Relaxed point defects in MgBe4Te5 (I-4m2)

Each is one defect in a periodic cell, named by the atoms that it adds and removes. Nearby atoms may have rearranged, and its site needn't be the most stable one. Unless it was free, the lattice is the bulk crystal's, which may come from another functional.

Te in place of one Be atom (Be35Mg9Te46, charge +1, atomic moments summing to 0.6 μB), loosely relaxed in r2SCAN+rVV10:
90
Lattice="12.1905 0 0 0 12.1905 0 6.0953 6.0953 14.7561" pbc="T T T"
Mg 8.126 12.182 0.002
Mg 3.863 4.02 0.111
Mg 8.21 4.009 0.067
Mg 3.854 8.161 0.115
Mg 8.193 8.169 0.059
Te 12.192 2.033 1.819
Te 4.065 6.09 1.839
Te 8.123 6.09 1.804
Te 12.185 6.094 1.798
Te 12.193 10.154 1.82
Te 4.04 1.984 1.885
Te 8.161 1.987 1.876
Te 4.038 10.197 1.886
Te 8.162 10.186 1.877
Be 2.01 2.017 3.232
Be 6.105 2.025 3.212
Be 10.183 2.016 3.229
Be 2.017 6.094 3.198
Be 6.109 6.093 3.196
Be 10.162 6.094 3.188
Be 2.01 10.172 3.234
Be 6.105 10.158 3.209
Be 10.184 10.169 3.229
Te 2.02 4.069 4.59
Te 6.098 4.067 4.576
Te 10.166 4.07 4.584
Te 2.02 8.12 4.591
Te 6.098 8.12 4.576
Te 10.166 8.118 4.584
Te 2.009 12.191 4.627
Te 6.103 12.187 4.6
Te 10.177 12.188 4.62
Be 4.065 4.082 5.949
Be 4.066 8.106 5.949
Be 8.131 4.077 5.956
Be 12.185 4.071 5.975
Be 8.131 8.114 5.956
Be 12.186 8.12 5.975
Be 4.065 12.189 5.969
Be 8.134 12.19 5.981
Be 12.186 12.19 6.007
Te 8.115 6.096 7.35
Te 4.086 10.137 7.337
Te 8.132 10.145 7.347
Te 4.086 14.241 7.337
Te 8.13 14.236 7.347
Te 4.06 6.094 7.351
Te 12.18 6.097 7.361
Te 12.187 10.15 7.373
Te 12.184 14.232 7.372
Be 6.088 6.096 8.74
Be 10.139 6.098 8.726
Be 14.216 6.098 8.725
Be 6.112 10.14 8.738
Be 10.158 10.14 8.743
Be 14.234 10.081 8.688
Be 6.111 14.241 8.738
Be 10.157 14.247 8.743
Be 14.231 14.302 8.688
Te 14.477 12.192 9.934
Te 6.088 8.121 10.137
Te 10.134 8.12 10.127
Te 14.222 8.116 10.134
Te 6.152 12.19 10.101
Te 10.075 12.194 10.078
Te 6.084 16.261 10.135
Te 10.127 16.267 10.127
Te 14.217 16.27 10.132
Be 12.167 8.042 11.442
Be 12.161 16.351 11.442
Be 8.113 8.119 11.534
Be 16.253 8.119 11.531
Be 8.129 12.193 11.53
Be 16.37 12.193 11.499
Be 8.107 16.266 11.534
Be 16.249 16.266 11.53
Te 12.623 12.194 12.156
Te 8.123 6.097 12.916
Te 12.186 6.101 12.892
Te 16.243 6.097 12.915
Te 8.096 10.168 12.89
Te 16.215 10.176 12.871
Te 8.092 14.217 12.892
Te 16.211 14.208 12.871
Te 12.109 9.589 13.274
Te 12.09 14.802 13.272
Mg 18.243 10.151 14.728
Mg 18.237 14.228 14.729
Mg 18.279 6.093 14.754
Mg 10.147 18.279 14.754

Mg in place of one Te atom (Be36Mg10Te44, charge +2), relaxed in r2SCAN+rVV10:
90
Lattice="12.1905 0 0 0 12.1905 0 6.0953 6.0953 14.7561" pbc="T T T"
Mg 12.19 0.25 0.004
Mg 12.186 3.814 0.002
Te 4.119 2.027 1.746
Te 8.068 2.032 1.75
Te 12.191 5.971 1.769
Te 4.07 6.095 1.817
Te 8.123 6.098 1.819
Te 4.071 10.15 1.816
Te 8.122 10.153 1.818
Te 12.194 10.277 1.769
Mg 12.189 2.037 2.653
Be 2.034 6.111 3.143
Be 10.16 6.116 3.146
Be 2.036 10.139 3.144
Be 10.16 10.14 3.141
Be 6.094 2.03 3.209
Be 6.097 6.108 3.193
Be 6.096 10.143 3.193
Be 2.6 2.029 3.511
Be 9.583 2.031 3.522
Te 2.013 4.07 4.585
Te 6.093 4.063 4.577
Te 10.177 4.074 4.587
Te 2.017 8.125 4.554
Te 6.095 8.126 4.582
Te 10.175 8.131 4.556
Te 2.015 12.18 4.584
Te 6.098 12.189 4.576
Te 10.181 12.177 4.586
Be 12.19 4.039 6.043
Be 4.116 4.054 6.024
Be 8.073 4.056 6.02
Be 4.059 8.131 5.952
Be 8.131 8.125 5.952
Be 12.192 8.127 5.959
Be 4.117 12.198 6.019
Be 8.078 12.203 6.02
Be 12.194 12.213 6.043
Te 4.053 6.101 7.348
Te 8.137 10.155 7.347
Te 8.132 6.098 7.353
Te 12.193 6.097 7.36
Te 4.057 10.157 7.353
Te 12.189 10.157 7.361
Te 4.063 14.219 7.383
Te 8.122 14.225 7.386
Te 12.191 14.223 7.412
Be 6.091 6.099 8.747
Be 6.098 10.16 8.745
Be 10.156 6.091 8.755
Be 14.225 6.09 8.758
Be 10.155 10.168 8.757
Be 14.224 10.167 8.756
Be 6.093 14.225 8.787
Be 10.143 14.224 8.796
Be 14.238 14.224 8.8
Te 6.092 8.129 10.129
Te 10.163 8.129 10.125
Te 14.214 8.129 10.126
Te 6.093 12.18 10.145
Te 6.094 16.268 10.145
Te 10.148 12.185 10.161
Te 14.233 12.183 10.16
Te 10.144 16.265 10.158
Te 14.23 16.265 10.162
Be 8.136 8.133 11.511
Be 12.188 8.131 11.518
Be 16.238 8.132 11.514
Be 8.109 12.193 11.55
Be 12.19 12.196 11.535
Be 12.187 16.259 11.534
Be 16.27 12.194 11.552
Be 8.109 16.261 11.552
Be 16.27 16.262 11.554
Te 8.107 6.128 12.919
Te 12.19 6.105 12.899
Te 16.266 6.127 12.924
Te 8.109 10.137 12.922
Te 16.265 10.138 12.924
Te 12.186 10.157 12.897
Te 8.127 14.225 12.92
Te 12.189 14.227 12.905
Te 16.252 14.226 12.923
Mg 10.159 10.211 14.702
Mg 14.214 10.215 14.703
Mg 6.095 14.221 14.74
Mg 10.164 14.219 14.727
Mg 14.214 14.22 14.728
Mg 10.158 18.224 14.7
Mg 14.215 18.228 14.705

Mg in place of one Te atom (Be36Mg10Te44, charge -2), relaxed in r2SCAN+rVV10:
90
Lattice="12.1905 0 0 0 12.1905 0 6.0953 6.0953 14.7561" pbc="T T T"
Mg 3.989 0.049 0.006
Mg 8.179 0.041 0.005
Mg 4.005 4.026 0.005
Mg 8.177 4.022 0.007
Mg 12.191 8.129 0.109
Te 12.197 5.84 1.734
Te 12.19 10.417 1.736
Te 4.06 6.089 1.814
Te 8.134 6.085 1.816
Te 4.06 10.173 1.812
Te 8.132 10.166 1.812
Te 4.135 2.037 1.856
Te 8.063 2.031 1.858
Mg 12.196 2.012 2.367
Be 6.1 2.035 3.206
Be 2.005 6.039 3.183
Be 10.194 6.035 3.179
Be 6.096 6.083 3.195
Be 2.005 10.217 3.18
Be 6.096 10.174 3.193
Be 10.188 10.214 3.18
Be 2.202 2.031 3.25
Be 9.996 2.025 3.252
Te 2.006 8.129 4.538
Te 10.183 8.126 4.535
Te 2.089 4.055 4.629
Te 6.097 4.073 4.618
Te 10.108 4.053 4.626
Te 6.097 8.129 4.581
Te 2.091 12.196 4.63
Te 6.1 12.183 4.618
Te 10.104 12.194 4.629
Be 12.193 4.063 5.939
Be 12.192 12.195 5.938
Be 4.073 4.102 6.018
Be 8.122 4.099 6.016
Be 4.046 8.125 5.96
Be 8.146 8.127 5.962
Be 12.189 8.127 5.956
Be 8.12 12.15 6.019
Be 4.076 12.152 6.016
Te 12.189 14.225 7.334
Te 4.071 6.128 7.4
Te 8.118 6.127 7.4
Te 12.191 6.095 7.354
Te 4.072 10.126 7.398
Te 8.118 10.125 7.404
Te 12.188 10.162 7.352
Te 4.06 14.222 7.373
Te 8.128 14.222 7.374
Be 6.093 14.22 8.749
Be 10.175 14.225 8.741
Be 14.203 14.226 8.74
Be 6.094 6.125 8.795
Be 10.168 6.104 8.762
Be 14.211 6.106 8.763
Be 6.094 10.129 8.795
Be 10.168 10.154 8.764
Be 14.21 10.156 8.76
Te 6.092 12.199 10.142
Te 10.164 12.202 10.142
Te 14.211 12.202 10.143
Te 6.091 16.244 10.138
Te 10.167 16.247 10.139
Te 14.21 16.248 10.141
Te 6.094 8.128 10.19
Te 10.179 8.128 10.155
Te 14.198 8.133 10.154
Be 8.129 12.203 11.539
Be 16.246 12.198 11.543
Be 8.129 16.254 11.531
Be 16.245 16.25 11.534
Be 8.154 8.132 11.558
Be 12.189 8.126 11.58
Be 16.223 8.132 11.557
Be 12.187 12.179 11.552
Be 12.187 16.272 11.554
Te 8.114 6.075 12.882
Te 16.246 6.074 12.878
Te 8.121 10.19 12.888
Te 16.253 10.185 12.891
Te 8.098 14.23 12.934
Te 12.189 14.224 12.918
Te 16.282 14.226 12.937
Te 12.181 6.093 12.962
Te 12.189 10.163 12.955
Mg 6.082 6.673 14.699
Mg 6.099 9.573 14.71
Mg 10.147 14.226 14.747
Mg 14.23 14.22 14.747

Mg in place of one Te atom (Be36Mg10Te44, charge -4), loosely relaxed in r2SCAN+rVV10:
90
Lattice="12.1905 0 0 0 12.1905 0 6.0953 6.0953 14.7561" pbc="T T T"
Mg 8.057 8.067 0.038
Mg 3.84 4.821 0.169
Mg 3.845 7.692 0.155
Te 3.949 10.199 1.622
Te 4.042 2.336 1.725
Te 8.111 10.192 1.736
Te 8.098 2.039 1.811
Te 12.185 2.033 1.768
Te 12.511 6.065 1.84
Te 12.151 10.128 1.775
Te 8.371 6.052 1.854
Te 4.68 6.423 2.537
Be 6.016 10.365 2.964
Be 2.067 2.087 3.146
Be 10.414 6.066 3.141
Be 10.106 10.1 3.138
Be 2.038 10.156 3.14
Be 10.152 2.014 3.162
Be 6.039 2.157 3.195
Be 2.356 6.18 3.327
Be 6.787 6.272 3.903
Te 10.174 8.064 4.542
Mg 5.735 8.471 4.463
Te 2.003 12.213 4.53
Te 10.127 12.152 4.541
Te 6.022 12.27 4.473
Te 10.227 4.021 4.594
Te 2.092 4.063 4.623
Te 6.224 4.023 4.748
Te 1.99 8.197 4.667
Be 7.934 7.474 5.413
Be 8.046 12.104 5.91
Be 4.032 12.177 5.932
Be 12.164 12.176 5.937
Be 12.236 4.038 5.986
Be 4.111 4.054 6.026
Be 12.145 8.132 5.952
Be 8.215 3.92 6.082
Be 3.951 8.158 6.082
Te 8.003 10.021 7.194
Te 8.145 5.981 7.385
Te 3.982 6.091 7.377
Te 12.191 6.079 7.366
Te 3.945 10.197 7.396
Te 12.134 10.165 7.359
Te 8.143 14.083 7.409
Te 4.033 14.187 7.385
Te 12.191 14.189 7.377
Be 6.038 6.066 8.68
Be 10.031 10.13 8.66
Be 6.041 10.157 8.662
Be 10.161 6.055 8.754
Be 14.2 6.061 8.795
Be 14.153 10.21 8.799
Be 6.074 14.176 8.756
Be 10.159 14.153 8.793
Be 14.197 14.188 8.805
Te 6.04 8.113 10.041
Te 10.13 8.111 10.102
Te 6.065 12.156 10.134
Te 6.038 16.245 10.093
Te 10.156 16.222 10.148
Te 14.16 8.146 10.159
Te 10.12 12.129 10.153
Te 14.146 12.197 10.239
Te 14.157 16.216 10.204
Be 8.046 8.116 11.431
Be 16.239 8.142 11.476
Be 16.228 16.221 11.537
Be 8.064 16.26 11.463
Be 12.133 8.168 11.594
Be 8.08 12.166 11.562
Be 16.232 12.178 11.556
Be 12.135 16.196 11.646
Be 12.117 12.167 11.654
Te 8.083 6.113 12.823
Te 8.146 10.074 12.836
Te 8.107 14.274 12.822
Te 12.133 6.105 12.942
Te 16.24 6.113 12.85
Te 16.244 10.138 12.922
Te 12.067 10.154 13.038
Te 12.063 14.196 13.034
Te 16.226 14.204 12.956
Mg 14.232 6.112 14.712
Mg 6.184 10.198 14.696
Mg 6.169 14.15 14.72
Mg 6.082 18.259 14.703
Mg 10.054 6.276 14.754
Mg 14.184 10.19 14.751

Mg in place of one Te atom (Be36Mg10Te44, charge -3, atomic moments summing to 1 μB), loosely relaxed in r2SCAN+rVV10:
90
Lattice="12.1905 0 0 0 12.1905 0 6.0953 6.0953 14.7561" pbc="T T T"
Mg 8.069 8.077 0.022
Mg 8.108 12.125 0.004
Mg 3.998 4.68 0.146
Mg 3.95 7.821 0.119
Te 4.034 2.279 1.735
Te 8.411 5.998 1.736
Te 3.892 10.22 1.663
Te 8.099 1.989 1.816
Te 12.175 2.032 1.787
Te 12.5 6.076 1.798
Te 7.997 10.113 1.837
Te 12.087 10.155 1.797
Te 4.578 6.37 2.405
Be 10.39 6.05 3.149
Be 5.876 10.313 3.084
Be 10.153 1.995 3.188
Be 2.044 2.094 3.16
Be 6.032 2.062 3.192
Be 10.053 10.114 3.188
Be 1.964 10.186 3.163
Be 2.3 6.185 3.301
Be 6.874 6.033 3.673
Te 10.151 8.052 4.525
Te 6.009 12.23 4.546
Te 10.219 4.014 4.582
Te 2.075 4.084 4.615
Te 1.956 8.208 4.644
Mg 5.924 8.282 4.564
Te 1.989 12.233 4.551
Te 10.102 12.159 4.581
Te 6.182 3.943 4.697
Be 8.043 7.027 5.146
Be 8.199 3.975 6.042
Be 12.219 4.044 5.979
Be 4.097 4.067 6.004
Be 12.113 8.138 5.959
Be 3.923 8.231 6.037
Be 8.053 12.138 5.996
Be 4.012 12.208 5.969
Be 12.149 12.185 5.956
Te 4.02 6.136 7.345
Te 8.048 10.109 7.289
Te 8.122 6.014 7.352
Te 12.178 6.093 7.361
Te 3.982 10.22 7.409
Te 12.127 10.171 7.371
Te 8.139 14.145 7.405
Te 4.033 14.226 7.397
Te 12.174 14.207 7.38
Be 6.064 6.107 8.694
Be 10.135 6.085 8.731
Be 6.086 10.207 8.703
Be 10.036 10.194 8.705
Be 14.207 6.088 8.763
Be 14.16 10.207 8.78
Be 6.084 14.213 8.766
Be 10.147 14.189 8.796
Be 14.192 14.217 8.792
Te 6.065 8.145 10.08
Te 10.125 8.136 10.105
Te 14.175 8.146 10.15
Te 6.051 16.273 10.12
Te 6.065 12.2 10.162
Te 10.136 12.178 10.185
Te 14.168 12.21 10.209
Te 10.138 16.257 10.15
Te 14.175 16.251 10.183
Be 16.247 8.138 11.49
Be 8.079 8.154 11.481
Be 16.232 16.248 11.544
Be 8.081 16.273 11.513
Be 12.134 8.159 11.558
Be 8.089 12.2 11.574
Be 12.147 12.196 11.62
Be 16.233 12.201 11.555
Be 12.139 16.242 11.598
Te 8.074 6.132 12.857
Te 12.149 6.116 12.936
Te 16.219 6.113 12.892
Te 8.168 10.139 12.899
Te 16.274 10.142 12.899
Te 16.219 14.227 12.949
Te 8.11 14.273 12.895
Te 12.114 10.163 12.989
Te 12.102 14.227 12.994
Mg 18.264 6.086 14.72
Mg 10.068 6.256 14.736
Mg 14.223 10.091 14.705
Mg 6.15 10.171 14.71
Mg 6.11 14.197 14.743

Be in place of one Te atom (Be37Mg9Te44, charge +4), relaxed in r2SCAN+rVV10:
90
Lattice="12.1905 0 0 0 12.1905 0 6.0953 6.0953 14.7561" pbc="T T T"
Te 4.076 2.028 1.748
Te 8.111 2.029 1.75
Te 12.191 5.975 1.791
Te 4.069 6.087 1.825
Te 8.127 6.085 1.825
Te 4.073 10.149 1.814
Te 8.122 10.153 1.812
Te 12.196 10.247 1.796
Be 2.034 6.146 3.114
Be 10.16 6.153 3.114
Be 2.049 10.104 3.118
Be 10.149 10.104 3.111
Be 6.095 2.024 3.185
Be 6.098 6.109 3.202
Be 6.098 10.137 3.192
Be 2.487 2.007 3.446
Be 9.7 2.013 3.449
Te 1.979 4.041 4.58
Te 10.204 4.049 4.582
Te 6.094 4.053 4.563
Te 2.023 8.121 4.557
Te 6.095 8.124 4.575
Te 10.171 8.127 4.559
Te 2.008 12.182 4.576
Te 6.097 12.189 4.559
Te 10.188 12.184 4.573
Be 12.17 2.184 4.995
Be 4.072 8.124 5.947
Be 8.119 8.127 5.946
Be 12.193 8.15 5.931
Be 4.137 4.041 6.038
Be 8.049 4.044 6.04
Be 4.131 12.193 6.018
Be 8.061 12.197 6.02
Be 12.195 12.158 6.029
Be 12.189 4.154 6.112
Te 4.049 6.093 7.333
Te 8.136 6.096 7.333
Te 4.054 10.155 7.333
Te 8.136 10.156 7.333
Te 12.187 6.149 7.377
Te 12.19 10.161 7.358
Te 4.088 14.212 7.367
Te 8.097 14.215 7.37
Te 12.194 14.225 7.447
Be 6.093 6.085 8.718
Be 14.239 6.093 8.749
Be 6.094 10.173 8.717
Be 10.144 10.179 8.737
Be 14.236 10.176 8.737
Be 10.136 6.092 8.75
Be 6.092 14.22 8.792
Be 10.053 14.228 8.796
Be 14.329 14.228 8.802
Te 6.095 8.131 10.073
Te 10.174 8.137 10.09
Te 14.207 8.135 10.093
Te 6.095 12.181 10.128
Te 10.162 12.202 10.124
Te 14.212 12.199 10.125
Te 6.091 16.264 10.123
Te 10.163 16.253 10.127
Te 14.214 16.257 10.128
Be 8.127 8.139 11.424
Be 16.253 8.134 11.424
Be 12.189 8.134 11.506
Be 8.127 12.213 11.503
Be 12.187 12.208 11.531
Be 16.251 12.21 11.5
Be 12.188 16.247 11.535
Be 16.248 16.242 11.501
Be 8.128 16.25 11.499
Te 8.21 6.136 12.821
Te 16.166 6.128 12.818
Te 8.198 10.137 12.827
Te 16.176 10.134 12.825
Te 12.192 6.106 12.88
Te 12.191 10.161 12.88
Te 8.122 14.232 12.905
Te 12.189 14.225 12.908
Te 16.256 14.224 12.906
Mg 6.094 17.892 14.344
Mg 6.092 10.455 14.384
Mg 10.174 10.211 14.701
Mg 14.204 10.209 14.703
Mg 6.094 14.204 14.743
Mg 10.159 14.213 14.722
Mg 14.219 14.213 14.723
Mg 10.176 18.225 14.703
Mg 14.203 18.227 14.704

Be in place of one Te atom (Be37Mg9Te44, charge -4), loosely relaxed in r2SCAN+rVV10:
90
Lattice="12.1905 0 0 0 12.1905 0 6.0953 6.0953 14.7561" pbc="T T T"
Mg 8.179 3.867 0.023
Mg 4.084 4.098 0.022
Mg 4.091 8.183 0.016
Mg 8.241 8.551 0.193
Mg 8.209 11.41 0.201
Te 8.13 1.7 1.744
Te 8.235 6.029 1.654
Te 3.726 10.209 1.72
Te 4.091 2.013 1.815
Te 12.19 2.022 1.787
Te 4.178 6.122 1.814
Te 12.257 6.122 1.777
Te 11.804 10.165 1.84
Te 7.396 9.686 2.639
Be 10.167 6.088 3.134
Be 2.12 6.162 3.138
Be 1.778 10.172 3.087
Be 6.148 1.859 3.199
Be 2.042 2.038 3.176
Be 10.115 1.958 3.166
Be 6.277 6.089 3.268
Be 9.747 10.011 3.265
Be 6.308 7.831 4.424
Te 6.157 3.947 4.519
Te 10.171 4.032 4.538
Te 2.062 4.095 4.543
Te 2.061 8.192 4.527
Te 10.164 8.046 4.645
Te 1.97 12.211 4.584
Te 10.077 12.166 4.62
Te 6.028 12.171 4.838
Be 6.234 9.694 4.855
Be 4.462 8.426 5.484
Be 7.919 8.251 5.807
Be 4.126 4.115 5.928
Be 12.207 4.078 5.931
Be 12.231 8.116 5.919
Be 8.14 4.099 5.956
Be 12.139 12.206 5.964
Be 3.975 12.279 6.087
Be 8.117 12.269 6.103
Te 4.152 6.22 7.196
Te 12.216 6.096 7.348
Te 8.134 6.156 7.307
Te 4.035 10.197 7.35
Te 12.195 10.164 7.346
Te 8.189 10.2 7.415
Te 4.027 14.321 7.41
Te 8.162 14.306 7.431
Te 12.177 14.254 7.366
Be 6.109 6.12 8.67
Be 10.145 6.11 8.72
Be 14.313 6.126 8.659
Be 6.102 10.212 8.7
Be 14.213 10.176 8.745
Be 10.199 10.197 8.788
Be 6.094 14.277 8.769
Be 10.182 14.278 8.812
Be 14.199 14.284 8.788
Te 10.186 8.137 10.143
Te 14.219 8.137 10.11
Te 6.108 8.17 10.069
Te 6.115 12.213 10.119
Te 14.216 12.216 10.142
Te 6.082 16.308 10.134
Te 14.228 16.318 10.143
Te 10.201 12.227 10.188
Te 10.193 16.306 10.187
Be 16.287 8.133 11.471
Be 8.112 8.153 11.483
Be 8.13 12.23 11.537
Be 16.275 12.203 11.511
Be 8.118 16.295 11.528
Be 12.206 8.096 11.582
Be 12.223 12.245 11.618
Be 12.217 16.303 11.628
Be 16.258 16.289 11.572
Te 8.068 6.152 12.884
Te 16.168 6.168 12.876
Te 16.265 10.146 12.868
Te 8.145 10.171 12.897
Te 12.222 10.154 12.937
Te 16.229 14.194 12.869
Te 8.133 14.254 12.908
Te 12.259 6.122 13.011
Te 12.278 14.256 12.993
Mg 10.115 6.078 14.704
Mg 6.089 10.175 14.722
Mg 18.235 14.287 14.719
Mg 18.175 18.239 14.71

Be in place of one Te atom (Be37Mg9Te44, charge +3, atomic moments summing to 0.4 μB), relaxed in r2SCAN+rVV10:
90
Lattice="12.1905 0 0 0 12.1905 0 6.0953 6.0953 14.7561" pbc="T T T"
Mg 12.189 8.127 0
Te 3.993 2.031 1.82
Te 8.202 2.029 1.819
Te 12.192 5.988 1.801
Te 4.075 6.096 1.809
Te 8.12 6.094 1.807
Te 4.077 10.149 1.805
Te 8.118 10.15 1.803
Te 12.192 10.256 1.812
Be 2.049 6.136 3.128
Be 10.145 6.139 3.127
Be 2.059 10.125 3.137
Be 10.134 10.124 3.136
Be 6.099 2.025 3.199
Be 6.098 6.108 3.194
Be 6.098 10.141 3.189
Be 2.197 2.014 3.412
Be 10 2.014 3.41
Be 12.185 2.223 4.642
Te 2.023 4.102 4.606
Te 6.094 4.059 4.568
Te 10.163 4.105 4.606
Te 2.024 8.125 4.556
Te 6.094 8.124 4.575
Te 10.169 8.126 4.558
Te 2.034 12.142 4.608
Te 10.157 12.14 4.608
Te 6.096 12.186 4.565
Be 8.12 8.127 5.949
Be 12.192 8.137 5.942
Be 4.13 4.052 6.033
Be 8.058 4.054 6.033
Be 12.188 4.174 6.04
Be 4.07 8.124 5.951
Be 12.191 12.109 5.988
Be 4.12 12.18 6.011
Be 8.072 12.181 6.01
Te 4.061 6.099 7.346
Te 8.125 6.102 7.345
Te 4.064 10.145 7.348
Te 8.127 10.147 7.348
Te 12.19 14.222 7.314
Te 12.188 6.14 7.382
Te 12.191 10.139 7.368
Te 4.091 14.211 7.361
Te 8.097 14.213 7.36
Be 6.094 6.091 8.738
Be 10.137 6.096 8.748
Be 14.238 6.095 8.748
Be 6.095 10.157 8.736
Be 10.147 10.164 8.74
Be 14.233 10.162 8.74
Be 10.093 14.226 8.743
Be 14.285 14.226 8.743
Be 6.095 14.22 8.784
Te 6.094 8.125 10.107
Te 10.171 8.131 10.108
Te 14.208 8.13 10.11
Te 6.094 12.18 10.13
Te 10.171 12.203 10.111
Te 14.207 12.202 10.11
Te 10.172 16.247 10.112
Te 14.206 16.248 10.112
Te 6.091 16.261 10.132
Be 8.129 8.129 11.453
Be 12.188 8.132 11.522
Be 16.248 8.126 11.453
Be 8.134 12.213 11.497
Be 12.189 12.201 11.524
Be 16.244 12.212 11.495
Be 8.135 16.238 11.497
Be 16.241 16.232 11.498
Be 12.189 16.251 11.529
Te 8.197 6.117 12.841
Te 16.178 6.112 12.839
Te 8.198 10.142 12.84
Te 16.177 10.14 12.838
Te 12.187 6.106 12.899
Te 12.189 10.159 12.9
Te 8.117 14.225 12.906
Te 12.188 14.224 12.893
Te 16.262 14.22 12.907
Mg 6.091 10.447 14.419
Mg 6.091 17.971 14.418
Mg 10.171 10.171 14.734
Mg 14.206 10.168 14.733
Mg 10.165 14.219 14.715
Mg 14.212 14.217 14.714
Mg 10.17 18.267 14.735
Mg 14.205 18.269 14.734

Be in place of one Te atom (Be37Mg9Te44, charge -3, atomic moments summing to 0.3 μB), loosely relaxed in r2SCAN+rVV10:
90
Lattice="12.1905 0 0 0 12.1905 0 6.0953 6.0953 14.7561" pbc="T T T"
Mg 8.165 3.901 0.018
Mg 4.072 4.074 0.022
Mg 4.05 8.172 0.029
Mg 8.165 8.386 0.157
Mg 8.115 11.573 0.191
Te 8.197 6.019 1.711
Te 8.142 1.754 1.757
Te 4.089 1.99 1.814
Te 12.195 2.039 1.796
Te 4.158 6.1 1.819
Te 12.245 6.123 1.784
Te 3.838 10.187 1.777
Te 11.909 10.196 1.807
Te 7.617 9.853 2.426
Be 2.108 6.15 3.149
Be 10.167 6.1 3.146
Be 1.849 10.183 3.09
Be 6.138 1.823 3.201
Be 2.048 2.042 3.18
Be 10.134 1.982 3.177
Be 9.896 10.078 3.249
Be 6.229 6.029 3.285
Te 6.144 3.896 4.525
Te 10.166 4.05 4.547
Te 2.048 8.192 4.527
Te 2.056 4.093 4.553
Be 6.245 7.629 4.624
Te 10.186 8.085 4.623
Te 1.987 12.213 4.582
Te 10.108 12.183 4.623
Be 6.265 9.594 4.753
Te 6.047 12.097 4.798
Be 4.361 8.434 5.539
Be 7.982 8.285 5.772
Be 4.122 4.108 5.922
Be 12.204 4.081 5.936
Be 12.234 8.133 5.93
Be 8.129 4.09 5.955
Be 12.162 12.212 5.972
Be 3.998 12.261 6.065
Be 8.119 12.256 6.087
Te 4.146 6.232 7.18
Te 12.217 6.108 7.339
Te 8.125 6.171 7.281
Te 4.035 10.202 7.366
Te 8.183 10.2 7.415
Te 12.196 10.172 7.36
Te 4.03 14.308 7.391
Te 8.147 14.294 7.425
Te 12.189 14.255 7.367
Be 6.105 6.137 8.658
Be 10.144 6.121 8.703
Be 14.303 6.137 8.658
Be 6.096 10.206 8.72
Be 10.194 10.192 8.792
Be 14.214 10.183 8.759
Be 6.082 14.277 8.765
Be 10.177 14.272 8.791
Be 14.209 14.28 8.782
Te 10.179 8.132 10.146
Te 14.222 8.136 10.122
Te 6.09 8.157 10.094
Te 6.094 12.224 10.133
Te 6.078 16.318 10.122
Te 14.226 16.32 10.137
Te 10.189 12.232 10.182
Te 14.214 12.224 10.156
Te 10.173 16.307 10.157
Be 16.264 8.126 11.508
Be 8.11 8.156 11.493
Be 8.122 12.228 11.535
Be 16.256 12.222 11.541
Be 8.111 16.299 11.515
Be 12.205 8.104 11.575
Be 12.212 12.236 11.608
Be 12.196 16.308 11.592
Be 16.253 16.298 11.558
Te 8.074 6.145 12.881
Te 16.155 6.135 12.925
Te 8.139 10.174 12.899
Te 12.213 10.153 12.936
Te 16.258 10.156 12.882
Te 16.213 14.238 12.911
Te 8.125 14.26 12.895
Te 12.218 6.109 13.003
Te 12.232 14.267 12.973
Mg 18.21 6.096 14.708
Mg 6.092 10.182 14.727
Mg 18.261 14.277 14.725
Mg 10.086 18.234 14.731
